Relaxed point defects in Sr3ZnON2 (P4/mmm)

Each is one defect in a periodic cell, named by the atoms that it adds and removes. Nearby atoms may have rearranged, and its site needn't be the most stable one. Unless it was free, the lattice is the bulk crystal's, which may come from another functional.

One interstitial Zn atom (N16O8Sr24Zn9, charge +2), relaxed in r2SCAN:
57
Lattice="-7.6037 -7.6037 0 7.6037 -7.6037 0 0 -7.6037 8.9087" pbc="T T T"
Sr -3.767 -11.433 0.003
Sr -0.04 -11.376 0.003
Sr -3.762 -3.779 0.002
Sr -0.04 -3.822 0.006
O -5.701 -9.28 0.192
O -5.706 -5.932 0.191
Zn -5.71 -7.606 1.469
Sr -1.877 -13.312 2.438
Sr -1.934 -9.501 2.436
Sr 5.728 -9.503 2.436
Sr -1.937 -5.707 2.436
N 0.153 -15.208 2.469
Sr 1.897 -9.42 2.458
N -3.973 -7.606 2.48
Sr 1.898 -5.789 2.458
N -0.054 -7.603 2.592
N 3.846 -7.605 2.598
Sr 1.898 -12.893 2.661
N -3.763 -11.503 2.658
N -0.05 -11.312 2.665
N 3.838 -11.31 2.657
Sr -5.707 -9.923 2.664
N -0.051 -3.9 2.666
Zn 0.146 -15.204 4.329
Zn 3.656 -15.211 4.338
Zn -3.772 -15.21 4.43
Zn -0.031 -7.603 4.426
Zn -3.763 -11.521 4.493
Zn -0.037 -11.296 4.499
Zn 3.836 -11.296 4.492
Zn -0.041 -3.921 4.5
N 0.034 -15.205 6.143
N 3.777 -15.211 6.153
N -0.026 -7.603 6.249
N 0.012 -19.056 6.322
N -3.766 -15.21 6.254
N -3.806 -11.448 6.315
N 0.013 -11.364 6.322
N 3.798 -11.363 6.315
Sr -1.844 -17.121 6.397
Sr -1.848 -13.295 6.397
Sr 5.646 -13.295 6.396
Sr -1.952 -9.519 6.397
Sr 1.9 -17.149 6.455
Sr -5.698 -13.361 6.542
Sr 1.906 -13.268 6.455
Sr 1.902 -9.453 6.543
Sr -3.518 -15.205 8.751
Sr 7.311 -15.211 8.75
O -1.838 -17.119 8.875
O 1.901 -17.114 8.904
O 5.632 -17.121 8.874
Sr 0.04 -15.212 8.893
Sr 3.757 -15.206 8.89
O -1.832 -13.297 8.875
O 1.895 -13.304 8.904
O 5.637 -13.295 8.875

O in place of one Sr atom (N16O9Sr23Zn8, charge -2), loosely relaxed in r2SCAN:
56
Lattice="-7.6037 -7.6037 0 7.6037 -7.6037 0 0 -7.6037 8.9087" pbc="T T T"
Sr -0.018 -11.483 0.028
Sr 3.794 -11.412 0.047
O 1.897 -9.509 0.012
Sr -3.886 -7.621 0.024
Sr 3.904 -7.618 0.023
O -1.907 -5.706 0.013
O 1.889 -5.712 0.018
Sr 3.788 -3.82 0.012
Sr -0.014 -3.692 0.023
O -2.071 -13.142 0.064
O 2.059 -13.147 0.056
O -5.533 -9.679 0.066
O 5.512 -9.691 0.06
Sr -1.87 -13.371 2.428
Sr 1.831 -13.373 2.429
Sr -1.971 -9.573 2.382
Sr -5.775 -9.464 2.426
Sr 1.902 -9.534 2.442
Sr 5.741 -9.463 2.434
N -0.023 -7.627 2.438
Sr -1.932 -5.699 2.444
Sr 1.886 -5.715 2.454
N -0.021 -11.424 2.638
N -3.823 -7.62 2.637
N -3.837 -11.428 2.671
N 3.781 -11.42 2.672
N 3.779 -7.619 2.651
N -0.022 -3.819 2.651
N -0.024 -15.218 2.829
Zn -0.204 -7.806 4.206
Zn -0.006 -19.022 4.485
Zn -3.815 -15.209 4.485
Zn -3.815 -11.414 4.488
Zn -0.004 -11.376 4.473
Zn 3.792 -11.411 4.494
Zn -3.769 -7.608 4.471
Zn -0.006 -15.211 4.613
N 0.192 -7.425 5.905
N 0.016 -19.015 6.32
N -3.802 -15.198 6.32
N 3.84 -15.208 6.308
N -3.799 -11.409 6.314
N 0.008 -11.374 6.308
N 3.801 -11.414 6.316
N 0.009 -15.205 6.426
Sr -1.93 -17.139 6.487
Sr 1.912 -17.108 6.497
Sr -1.901 -13.299 6.498
Sr 1.922 -13.293 6.492
Sr 5.798 -13.39 6.597
Sr -5.687 -13.296 6.578
Sr -1.892 -9.5 6.557
Sr 1.825 -9.411 6.599
O -0.193 -7.81 7.199
O -1.906 -17.116 8.893
Sr -0.01 -15.212 8.906

O in place of one Sr atom (N16O9Sr23Zn8, charge -4), relaxed in r2SCAN:
56
Lattice="-7.6037 -7.6037 0 7.6037 -7.6037 0 0 -7.6037 8.9087" pbc="T T T"
O -4.783 -5.759 0.001
O 1.697 -5.672 0
O -2 -2.02 0
Sr -1.66 -13.466 2.004
Sr 1.668 -13.456 2.013
Sr -5.773 -9.471 2.388
Sr 5.762 -9.471 2.395
Sr -1.975 -5.718 2.414
Sr 1.966 -5.712 2.419
Sr -1.935 -9.56 2.478
Sr 1.923 -9.567 2.478
N -0.005 -7.635 2.468
N -3.849 -11.379 2.627
N -0.01 -11.375 2.623
N 3.83 -11.385 2.626
N -3.801 -7.673 2.621
N 3.782 -7.678 2.619
N -0.01 -3.848 2.624
N -0.006 -15.309 2.852
Zn -0.005 -7.623 4.281
Zn -0.001 -11.46 4.445
Zn -3.801 -11.448 4.449
Zn 3.801 -11.446 4.449
Zn -3.803 -7.631 4.448
Zn 3.801 -7.628 4.446
Zn -0.001 -3.856 4.454
Zn 0.003 -15.226 4.63
N 0.007 -7.706 6.059
N 0.005 -18.977 6.277
N -3.786 -15.282 6.273
N 3.797 -15.281 6.276
N 0.008 -11.45 6.275
N -3.751 -11.38 6.272
N 3.774 -11.387 6.272
Sr -1.926 -17.164 6.423
Sr 1.934 -17.169 6.421
N 0.007 -15.238 6.443
Sr -1.966 -13.32 6.484
Sr 1.974 -13.32 6.49
Sr -1.831 -9.471 6.513
Sr 1.842 -9.474 6.507
Sr -5.944 -13.46 6.904
Sr 5.934 -13.459 6.891
O 0 -20.981 8.907
Sr 0.004 -18.72 8.905
O -1.943 -17.182 8.905
O 1.945 -17.173 8.904
Sr -3.719 -15.368 8.9
Sr 3.723 -15.366 8.906
Sr -0.006 -15.112 8.907
O 4.782 -13.358 8.902
O -1.7 -13.271 8.904
Sr -3.691 -11.385 8.902
Sr 0.001 -11.366 8.903
Sr 3.683 -11.385 8.907
O 1.998 -9.621 8.901

O in place of one Zn atom (N16O9Sr24Zn7, charge +2), loosely relaxed in r2SCAN:
56
Lattice="-7.6037 -7.6037 0 7.6037 -7.6037 0 0 -7.6037 8.9087" pbc="T T T"
O -1.904 -13.306 0.034
O 1.894 -13.296 0.043
Sr -0.011 -11.389 0.036
Sr 3.797 -11.388 0.034
O -5.714 -9.502 0.049
O -1.873 -9.462 0.003
O 1.854 -9.461 0.004
O 5.7 -9.491 0.042
Sr -3.81 -7.607 0.031
Sr 3.784 -7.599 0.035
O 1.865 -5.724 0.004
Sr -0.006 -3.799 0.034
Sr -3.802 -11.399 0.058
Sr 0.001 -7.605 0.189
Sr -1.943 -13.272 2.486
Sr 1.941 -13.259 2.486
Sr -5.681 -9.525 2.548
Sr -1.91 -9.511 2.492
Sr 1.895 -9.502 2.493
Sr 5.646 -9.533 2.482
Sr -1.913 -5.692 2.486
Sr 1.91 -5.69 2.496
N 0 -15.204 2.622
N 3.791 -11.396 2.65
N -3.803 -11.401 2.66
N -0.004 -11.428 2.665
N -3.824 -7.583 2.658
N -0.009 -7.588 2.652
N 3.813 -7.605 2.668
N -0.021 -3.766 2.663
O -0.254 -15.019 3.951
Zn -0.013 -18.973 4.493
Zn -3.786 -15.206 4.492
Zn 3.778 -15.196 4.488
Zn -3.794 -11.41 4.485
Zn 0.004 -11.424 4.488
Zn 3.798 -11.398 4.483
Zn -0.004 -7.597 4.484
N 0.417 -15.666 4.905
N 0.001 -18.973 6.33
N -3.709 -15.21 6.32
N 3.762 -15.205 6.324
N 0.013 -11.492 6.317
N -3.797 -11.413 6.32
N 3.806 -11.405 6.317
N 0.001 -7.612 6.312
Sr 1.956 -17.156 6.424
Sr -1.956 -17.177 6.463
Sr -5.71 -13.323 6.491
Sr 5.712 -13.311 6.495
Sr -1.978 -13.223 6.467
Sr 1.98 -13.245 6.464
Sr -1.894 -9.498 6.495
Sr 1.9 -9.485 6.501
Sr -7.597 -15.205 8.904
O -1.868 -13.344 8.907

O in place of one Zn atom (N16O9Sr24Zn7, charge -2), loosely relaxed in r2SCAN:
56
Lattice="-7.6037 -7.6037 0 7.6037 -7.6037 0 0 -7.6037 8.9087" pbc="T T T"
Sr -0.004 -11.414 0.01
Sr 3.787 -11.409 0.007
Sr -3.814 -7.602 0.014
Sr 3.806 -7.598 0.009
O -1.951 -5.655 0.05
Sr -0.007 -3.786 0.01
Sr 3.788 -3.806 0.007
O -1.954 -9.555 0.05
O 1.933 -9.536 0.05
Sr 0.007 -7.605 0.115
O 1.926 -5.669 0.051
N -0.002 -15.206 2.075
Sr -1.816 -13.405 2.493
Sr 1.795 -13.4 2.489
Sr -1.941 -9.526 2.466
Sr 1.911 -9.53 2.467
Sr -5.809 -9.409 2.489
Sr 5.79 -9.406 2.492
Sr -1.939 -5.68 2.465
Sr 1.913 -5.678 2.468
N -3.816 -11.41 2.631
N -0.016 -11.417 2.636
N 3.79 -11.398 2.63
N -3.828 -7.603 2.638
N 3.801 -7.604 2.64
N -0.014 -3.789 2.636
N -0.024 -7.604 2.654
O 0.004 -15.205 3.51
Zn 3.798 -15.208 4.47
Zn -3.819 -11.405 4.459
Zn -0.015 -11.396 4.468
Zn 3.785 -11.403 4.459
Zn 7.588 -11.414 4.467
Zn -0.023 -7.603 4.456
Zn 3.775 -7.604 4.469
N -0.01 -19.021 6.293
N -3.826 -15.208 6.294
N 3.805 -15.21 6.297
N -3.811 -11.399 6.281
N -0.008 -11.396 6.293
N 3.792 -11.409 6.281
N 0.002 -7.601 6.255
Sr -1.803 -17.001 6.466
Sr 1.78 -17.001 6.46
Sr -1.806 -13.414 6.466
Sr 1.785 -13.416 6.46
Sr -5.682 -13.275 6.456
Sr 5.662 -13.276 6.453
Sr -1.936 -9.536 6.452
Sr 1.919 -9.534 6.455
N -0.019 -15.207 6.684
Sr -0.027 -7.606 8.748
O -5.679 -13.269 8.882
O 5.664 -13.275 8.882
O -1.948 -9.534 8.882
O 1.929 -9.544 8.882

O in place of one Zn atom (N16O9Sr24Zn7, charge +1, atomic moments summing to 0.7 μB), loosely relaxed in r2SCAN:
56
Lattice="-7.6037 -7.6037 0 7.6037 -7.6037 0 0 -7.6037 8.9087" pbc="T T T"
Sr -0.002 -15.209 0.042
O -1.918 -13.289 0.036
O 1.911 -13.301 0.049
Sr 0 -11.4 0.031
Sr 3.785 -11.39 0.04
O 5.698 -9.518 0.048
Sr -3.798 -7.603 0.044
Sr 3.8 -7.609 0.03
Sr 0.011 -3.802 0.043
Sr -3.81 -11.397 0.051
O -5.704 -9.497 0.05
Sr -0.004 -7.604 0.198
N -0.025 -15.182 2.528
Sr -1.914 -13.294 2.497
Sr 1.893 -13.313 2.511
Sr -1.913 -9.507 2.484
Sr 1.901 -9.506 2.479
Sr 5.708 -9.489 2.511
Sr -1.918 -5.691 2.48
Sr 1.901 -5.687 2.483
N 3.792 -11.396 2.646
Sr -5.73 -9.482 2.568
N -0.005 -7.598 2.648
N -3.811 -11.398 2.653
N -0.004 -11.403 2.669
N -3.803 -7.595 2.666
N 3.792 -7.601 2.668
N -0.016 -3.801 2.671
O -0.323 -14.924 3.935
Zn -0.005 -19.015 4.499
Zn -3.806 -15.21 4.492
Zn 3.811 -15.202 4.495
Zn -3.796 -11.409 4.477
Zn 0.002 -11.405 4.492
Zn 3.802 -11.402 4.473
Zn 0.004 -7.606 4.48
N 0.38 -15.605 4.938
N 0.006 -18.999 6.336
N -3.722 -15.22 6.321
N 3.791 -15.206 6.331
N 0.011 -11.487 6.322
N -3.786 -11.414 6.311
N 3.811 -11.409 6.308
N 0.021 -7.619 6.307
Sr 1.929 -17.133 6.4
Sr -1.925 -17.172 6.45
Sr -5.711 -13.312 6.511
Sr 1.969 -13.271 6.452
Sr 5.722 -13.321 6.508
Sr -1.961 -13.25 6.454
Sr -1.893 -9.488 6.511
Sr 1.898 -9.503 6.51
O -1.864 -17.07 8.902
O 1.85 -17.056 8.899
O -1.861 -13.34 8.897
O 1.866 -13.347 8.901

O in place of one Zn atom (N16O9Sr24Zn7, charge -1, atomic moments summing to 0.7 μB), loosely relaxed in r2SCAN:
56
Lattice="-7.6037 -7.6037 0 7.6037 -7.6037 0 0 -7.6037 8.9087" pbc="T T T"
Sr -3.809 -11.403 0.02
Sr -0.009 -11.433 0.02
Sr 3.806 -11.401 0.021
O -1.928 -9.523 0.018
O 1.921 -9.531 0.02
Sr -3.836 -7.611 0.014
Sr 3.833 -7.602 0.018
O -1.929 -5.691 0.017
O 1.914 -5.676 0.02
Sr -0.018 -3.774 0.019
Sr -0.002 -7.606 0.108
N -0.014 -15.21 2.13
Sr -1.816 -13.412 2.499
Sr 1.799 -13.386 2.491
Sr -1.939 -9.525 2.454
Sr 1.911 -9.526 2.45
Sr -5.789 -9.421 2.492
Sr 5.78 -9.401 2.499
Sr -1.929 -5.675 2.455
Sr 1.906 -5.681 2.452
N -3.825 -11.401 2.626
N -0.021 -11.411 2.639
N 3.777 -11.415 2.626
N -3.831 -7.597 2.644
N -0.023 -7.605 2.609
N 3.781 -7.601 2.63
N -0.016 -3.786 2.64
O -0.173 -15.209 3.621
Zn -0.009 -7.605 4.424
Zn 3.799 -15.206 4.472
Zn -3.819 -11.404 4.451
Zn -0.008 -11.391 4.467
Zn 3.786 -11.408 4.451
Zn 7.595 -11.417 4.468
Zn 3.771 -7.603 4.458
N 0.002 -7.603 6.232
N -0.002 -19.007 6.295
N -3.795 -15.208 6.284
N 3.792 -15.213 6.299
N -3.804 -11.404 6.28
N 0.002 -11.415 6.294
N 3.804 -11.404 6.28
Sr -1.87 -17.074 6.46
Sr 1.861 -17.081 6.474
Sr -5.683 -13.291 6.462
Sr -1.878 -13.335 6.455
Sr 1.874 -13.334 6.47
Sr 5.677 -13.292 6.455
Sr -1.919 -9.527 6.458
Sr 1.919 -9.521 6.466
N 0.001 -15.202 6.688
Sr -0.004 -7.599 8.783
O -5.68 -13.281 8.891
O 5.669 -13.271 8.879
O -1.933 -9.532 8.881
O 1.915 -9.529 8.894

N in place of one Sr atom (N17O8Sr23Zn8, charge -1, atomic moments summing to 1.2 μB), loosely relaxed in r2SCAN:
56
Lattice="-7.6037 -7.6037 0 7.6037 -7.6037 0 0 -7.6037 8.9087" pbc="T T T"
N -0.198 -15.121 1.633
Sr 1.947 -13.271 2.33
Sr -1.959 -13.246 2.335
Sr -5.64 -9.57 2.333
Sr 5.663 -9.55 2.329
Sr -1.891 -9.5 2.397
Sr 1.906 -9.499 2.4
Sr -1.893 -5.715 2.399
Sr 1.898 -5.713 2.396
N 0.004 -7.607 2.461
N 0.002 -11.459 2.603
N -3.803 -11.408 2.574
N 3.802 -11.413 2.567
N -3.85 -7.609 2.599
N 3.855 -7.603 2.607
N -0.001 -3.758 2.603
N 0.152 -15.28 2.81
Zn -0.002 -7.596 4.279
Zn 0.005 -18.982 4.437
Zn -3.754 -15.206 4.44
Zn -3.803 -11.411 4.404
Zn 0.003 -11.446 4.437
Zn 3.801 -11.411 4.397
Zn -3.821 -7.606 4.431
Zn -0.132 -15.144 4.607
N 0.001 -7.598 6.061
N -3.802 -11.403 6.216
N 3.801 -11.403 6.21
N 0.012 -19.009 6.267
N -3.782 -15.21 6.272
N 3.808 -15.207 6.261
N 0.007 -11.413 6.268
N 0.015 -15.21 6.366
Sr -1.931 -17.155 6.477
Sr 1.937 -17.13 6.468
Sr -5.747 -13.376 6.482
Sr 5.754 -13.353 6.476
Sr -1.949 -13.257 6.49
Sr 1.944 -13.282 6.466
Sr -1.841 -9.455 6.481
Sr 1.844 -9.435 6.483
Sr -3.807 -11.395 8.83
Sr 3.8 -11.408 8.826
Sr -0.01 -19.112 8.873
O -1.896 -17.098 8.89
O 1.887 -17.109 8.887
Sr -3.881 -15.204 8.869
Sr 0.002 -15.207 8.896
Sr 3.92 -15.209 8.873
O -1.894 -13.313 8.896
O 1.89 -13.308 8.885
O -5.524 -13.134 8.866
O 5.517 -13.12 8.854
Sr 0 -11.319 8.872
O -2.073 -9.691 8.86
O 2.075 -9.672 8.871

N in place of one Sr atom (N17O8Sr23Zn8, charge -3), loosely relaxed in r2SCAN:
56
Lattice="-7.6037 -7.6037 0 7.6037 -7.6037 0 0 -7.6037 8.9087" pbc="T T T"
Sr 0.01 -7.603 0.003
O -1.925 -5.708 0.004
O 1.91 -5.706 0.006
N -0.023 -15.212 1.76
Sr -1.855 -13.366 2.342
Sr 1.845 -13.375 2.336
Sr -5.706 -9.488 2.314
Sr 5.698 -9.497 2.316
Sr -1.893 -9.526 2.399
Sr 1.898 -9.527 2.401
Sr -1.912 -5.702 2.405
Sr 1.912 -5.705 2.411
N -0.008 -7.614 2.49
N -3.802 -11.418 2.564
N -0.002 -11.429 2.562
N 3.784 -11.428 2.568
N -3.803 -7.618 2.558
N 3.8 -7.617 2.561
N -0.001 -3.788 2.559
N -0.003 -15.427 3.02
Zn 0 -7.606 4.301
Zn -3.735 -15.198 4.407
Zn 3.737 -15.199 4.405
Zn 0 -11.526 4.42
Zn -3.804 -11.41 4.39
Zn 3.801 -11.41 4.394
Zn 0.001 -3.787 4.395
Zn -0.008 -14.833 4.723
N 0.001 -7.595 6.085
N 0.005 -19.007 6.227
N 3.818 -15.194 6.245
N -3.811 -11.393 6.206
N 3.821 -11.389 6.21
N -3.811 -15.193 6.251
N 0.005 -11.363 6.272
Sr -1.877 -17.07 6.427
Sr 1.885 -17.08 6.427
N 0.005 -15.227 6.518
Sr -5.748 -13.358 6.462
Sr 5.753 -13.352 6.461
Sr -1.923 -13.275 6.478
Sr 1.931 -13.268 6.475
Sr -1.856 -9.456 6.458
Sr 1.86 -9.443 6.458
O -5.528 -13.123 8.828
O 5.526 -13.132 8.828
Sr -3.816 -11.389 8.841
Sr 3.822 -11.402 8.84
O -2.08 -9.689 8.827
O 2.079 -9.703 8.83
Sr -0.001 -19.119 8.865
O -1.911 -17.115 8.881
O 1.9 -17.109 8.882
Sr -3.907 -15.21 8.858
Sr 3.914 -15.214 8.86
Sr -0.003 -11.312 8.859

N in place of one Sr atom (N17O8Sr23Zn8, charge -2, atomic moments summing to 0.6 μB), loosely relaxed in r2SCAN:
56
Lattice="-7.6037 -7.6037 0 7.6037 -7.6037 0 0 -7.6037 8.9087" pbc="T T T"
O -1.895 -5.702 0.003
N -0.093 -15.185 1.701
Sr -1.901 -13.317 2.343
Sr 1.922 -13.299 2.328
Sr -5.664 -9.538 2.315
Sr 5.699 -9.512 2.336
Sr -1.893 -9.52 2.397
Sr 1.903 -9.504 2.396
Sr -1.905 -5.697 2.4
Sr 1.918 -5.716 2.397
N 0 -7.606 2.469
N -3.796 -11.416 2.574
N 0.01 -11.443 2.583
N 3.8 -11.406 2.569
N -3.821 -7.611 2.583
N 3.818 -7.619 2.575
N 0.007 -3.773 2.589
N 0.188 -15.314 2.917
Zn 0.001 -7.601 4.284
Zn -3.709 -15.201 4.423
Zn -0.009 -11.469 4.426
Zn -3.8 -11.41 4.402
Zn 3.803 -11.409 4.396
Zn -3.806 -7.609 4.417
Zn 0.004 -3.788 4.422
Zn -0.352 -14.99 4.668
N 0.004 -7.602 6.067
N 3.812 -15.204 6.246
N -3.806 -11.393 6.217
N 3.808 -11.409 6.21
N -0.003 -19.013 6.252
N -3.813 -15.201 6.269
N -0.002 -11.392 6.263
Sr 1.895 -17.101 6.437
N 0.054 -15.232 6.421
Sr -1.92 -17.119 6.47
Sr -5.759 -13.363 6.479
Sr 5.76 -13.36 6.468
Sr -1.955 -13.253 6.494
Sr 1.907 -13.302 6.459
Sr 1.857 -9.45 6.468
Sr -1.841 -9.446 6.479
O 5.528 -13.126 8.833
Sr -3.822 -11.386 8.843
Sr 3.803 -11.418 8.837
O 2.088 -9.685 8.845
Sr 0.001 -19.114 8.866
O -1.894 -17.111 8.893
O 1.897 -17.111 8.881
Sr -3.885 -15.212 8.862
Sr 0.005 -15.207 8.886
Sr 3.922 -15.203 8.869
O 1.895 -13.302 8.888
O -5.52 -13.137 8.858
Sr 0.003 -11.309 8.865
O -2.079 -9.686 8.854

N in place of one Zn atom (N17O8Sr24Zn7, charge +1), loosely relaxed in r2SCAN:
56
Lattice="-7.6037 -7.6037 0 7.6037 -7.6037 0 0 -7.6037 8.9087" pbc="T T T"
O 1.838 -13.37 0.011
O -1.871 -13.338 0.011
O 5.735 -9.472 0.026
O 1.859 -1.867 0.01
Sr -1.9 -9.497 2.401
Sr 1.892 -9.503 2.398
Sr -1.901 -5.706 2.398
Sr 1.889 -5.711 2.392
Sr -1.933 -13.268 2.476
Sr 1.907 -13.302 2.506
Sr -5.666 -9.525 2.476
Sr 5.692 -9.513 2.527
N -3.806 -11.407 2.596
N -0.007 -11.43 2.583
N 3.808 -11.394 2.595
N -3.819 -7.605 2.582
N 0.001 -7.601 2.584
N 3.853 -7.594 2.593
N 0.007 -3.749 2.592
N 0.261 -14.984 3.823
Zn -3.808 -11.411 4.43
Zn -0.008 -11.407 4.418
Zn 3.8 -11.41 4.425
Zn -3.801 -7.612 4.418
Zn -0.001 -7.608 4.416
Zn 3.789 -7.603 4.426
Zn 0.002 -3.813 4.424
N -0.342 -15.534 4.839
N -0.053 -15.258 6.105
N 3.789 -15.226 6.249
N -0.014 -11.424 6.248
N 0.001 -19.026 6.253
N -3.822 -15.208 6.255
Sr 1.898 -13.313 6.347
N -3.805 -11.41 6.262
N 3.786 -11.426 6.253
N -0.009 -7.615 6.251
Sr -1.926 -17.128 6.366
Sr 1.9 -17.131 6.384
Sr -5.7 -13.303 6.431
Sr -1.925 -13.308 6.387
Sr 5.685 -13.31 6.423
Sr -1.912 -9.516 6.434
Sr 1.904 -9.522 6.424
Sr -0.009 -7.611 8.729
O 1.891 -17.095 8.841
Sr -0.024 -15.225 8.847
O -1.893 -13.316 8.841
O 1.877 -13.328 8.837
Sr 0 -19.018 8.879
O -1.902 -17.11 8.859
Sr -3.816 -15.212 8.879
Sr 3.811 -15.205 8.883
Sr -3.809 -11.409 8.894
Sr -0.001 -11.398 8.883
Sr 3.789 -11.41 8.865

N in place of one Zn atom (N17O8Sr24Zn7, charge +3), loosely relaxed in r2SCAN:
56
Lattice="-7.6037 -7.6037 0 7.6037 -7.6037 0 0 -7.6037 8.9087" pbc="T T T"
O -1.874 -13.328 0.011
O 1.873 -13.333 0.01
Sr 0.004 -11.4 0.001
O -5.722 -9.48 0.009
O 5.721 -9.484 0.01
Sr -3.796 -7.601 0
Sr 3.802 -7.601 0.001
Sr -3.805 -3.807 0
Sr 0.003 -3.8 -0.001
Sr 3.802 -3.807 0
Sr -0.004 -7.608 0.152
Sr -1.997 -13.217 2.436
Sr 1.995 -13.214 2.434
Sr -5.614 -9.596 2.434
Sr 5.612 -9.594 2.434
Sr -1.897 -9.5 2.464
Sr 1.895 -9.503 2.464
Sr -1.901 -5.71 2.465
Sr 1.899 -5.707 2.464
N -0.004 -11.483 2.63
N -3.804 -11.404 2.622
N 3.801 -11.404 2.622
N -3.877 -7.605 2.628
N 0.001 -7.603 2.633
N 3.876 -7.606 2.633
N -0.004 -3.729 2.63
N 0.004 -15.21 3.213
N 0.001 -15.202 4.4
Zn 0 -18.958 4.456
Zn -3.75 -15.209 4.459
Zn 3.749 -15.209 4.454
Zn 0 -11.459 4.456
Zn -3.8 -11.406 4.456
Zn 3.804 -11.406 4.456
Zn 0.002 -7.604 4.461
N -0.005 -15.206 5.585
N 0.004 -18.935 6.283
N -3.727 -15.209 6.285
N 3.727 -15.21 6.281
N 0.004 -11.483 6.282
N -3.797 -11.406 6.29
N 3.806 -11.406 6.29
N 0.002 -7.603 6.288
Sr -5.701 -13.311 6.448
Sr 5.707 -13.312 6.449
Sr -1.892 -9.501 6.449
Sr 1.898 -9.502 6.448
Sr -1.988 -17.197 6.473
Sr 1.992 -17.2 6.474
Sr -1.989 -13.221 6.473
Sr 1.993 -13.218 6.475
Sr 0.002 -7.611 8.771
O -1.878 -17.086 8.9
O 1.881 -17.081 8.9
O -1.872 -13.329 8.901
O 1.874 -13.333 8.901

N in place of one Zn atom (N17O8Sr24Zn7, charge -1, atomic moments summing to 1.1 μB), loosely relaxed in r2SCAN:
56
Lattice="-7.6037 -7.6037 0 7.6037 -7.6037 0 0 -7.6037 8.9087" pbc="T T T"
O -1.951 -9.557 0.049
O -5.7 -5.703 0.005
O -1.946 -5.666 0.049
O 1.909 -1.914 0.005
O 1.949 -9.561 0.058
Sr 0.008 -7.613 0.132
O 1.944 -5.662 0.059
N -0.01 -15.214 2.301
Sr -1.941 -13.298 2.461
Sr 1.903 -13.298 2.466
Sr -5.705 -9.528 2.466
Sr -1.922 -9.517 2.469
Sr 1.894 -9.523 2.47
Sr 5.664 -9.527 2.459
Sr -1.926 -5.703 2.469
Sr 1.896 -5.696 2.471
N -3.822 -11.406 2.65
N -0.02 -11.447 2.612
N 3.781 -11.414 2.649
N -3.861 -7.612 2.623
N 3.794 -7.612 2.603
N -0.022 -3.778 2.612
N -0.032 -7.608 2.707
N -0.221 -15.216 3.531
Zn -0.007 -11.424 4.445
Zn 3.791 -7.613 4.437
Zn -0.009 -3.806 4.445
Zn 3.782 -15.216 4.456
Zn -3.805 -11.406 4.485
Zn 3.798 -11.409 4.484
Zn -0.003 -7.603 4.513
N 0.008 -19.029 6.269
N -3.805 -15.217 6.263
N 3.827 -15.216 6.28
N -3.789 -11.411 6.303
N 0.007 -11.404 6.27
N 3.815 -11.409 6.302
N 0.021 -7.607 6.321
Sr -1.772 -16.99 6.438
Sr -1.776 -13.439 6.439
Sr 1.801 -17.009 6.467
Sr 1.805 -13.419 6.467
Sr -5.669 -13.288 6.459
Sr 5.682 -13.289 6.455
Sr -1.917 -9.536 6.455
Sr 1.93 -9.537 6.459
N 0.032 -15.214 6.716
Sr -0.01 -7.614 8.778
Sr -0.002 -18.995 8.899
Sr -3.779 -15.211 8.899
Sr 3.786 -15.213 8.902
O 5.696 -13.303 8.905
Sr -3.806 -11.424 8.883
Sr -0.001 -11.427 8.9
Sr 3.796 -11.407 8.882
O -1.912 -9.522 8.904

N in place of one Zn atom (N17O8Sr24Zn7, charge -3), loosely relaxed in r2SCAN:
56
Lattice="-7.6037 -7.6037 0 7.6037 -7.6037 0 0 -7.6037 8.9087" pbc="T T T"
Sr -0.008 -11.426 0.003
O 1.933 -9.555 0.05
Sr -3.825 -7.613 0.009
Sr -0.007 -3.795 0.001
O -1.956 -9.568 0.052
O 1.944 -5.664 0.052
O -1.965 -5.649 0.054
Sr 0.022 -7.611 0.167
N 0.018 -15.211 2.212
Sr -1.837 -13.384 2.513
Sr 1.835 -13.381 2.514
Sr -1.924 -9.522 2.472
Sr 1.908 -9.528 2.476
Sr -5.772 -9.443 2.512
Sr 5.77 -9.438 2.508
Sr -1.923 -5.701 2.476
Sr 1.906 -5.694 2.48
N -3.808 -11.421 2.647
N -0.009 -11.41 2.602
N 3.799 -11.403 2.648
N -3.792 -7.611 2.597
N 3.789 -7.611 2.61
N -0.01 -3.813 2.602
N -0.009 -7.611 2.684
N 0.024 -15.216 3.528
Zn 3.777 -15.212 4.444
Zn -0.012 -11.428 4.446
Zn 7.587 -11.4 4.445
Zn 3.813 -7.612 4.445
Zn -3.808 -11.414 4.477
Zn 3.796 -11.409 4.478
Zn -0.024 -7.609 4.494
N -0.006 -19.025 6.284
N -3.824 -15.214 6.273
N 3.809 -15.211 6.286
N -3.813 -11.408 6.297
N -0.006 -11.403 6.284
N 3.79 -11.419 6.298
N 0.01 -7.61 6.302
Sr -1.788 -16.99 6.44
Sr 1.753 -16.971 6.406
Sr 1.748 -13.458 6.409
Sr -1.784 -13.442 6.443
Sr -5.69 -13.294 6.448
Sr 5.672 -13.282 6.447
Sr -1.935 -9.54 6.452
Sr 1.913 -9.53 6.452
N -0.035 -15.217 6.776
Sr -0.035 -7.611 8.808
Sr 3.794 -19.008 8.902
Sr 3.802 -15.221 8.904
O -5.679 -13.271 8.882
O 5.67 -13.305 8.888
Sr 3.797 -11.409 8.903
O 1.926 -9.555 8.884
O -1.934 -9.523 8.888
